Relaxed surfaces of As2Te3 (R-3m)

Miller indices refer to the conventional cell with roughly a = 4.0 Å, c = 30.1 Å. A slab's termination, or an adsorbate's site, needn't be the most stable one. Unless it was free, the lattice is the bulk crystal's, which may come from another functional.

A (0001) slab (4 As and 6 Te atoms), relaxed in r2SCAN+D4:
10
Lattice="4.0479 0 0 -2.0239 3.5056 0 0 0 31.1744" pbc="T T F"
Te 0 0 7.134
As 2.024 1.169 8.72
Te 0 2.337 10.567
As 0 0 12.405
Te 2.024 1.169 14.004
Te 0 2.337 17.17
As 0 0 18.77
Te 2.024 1.169 20.607
As 0 2.337 22.455
Te 0 0 24.041
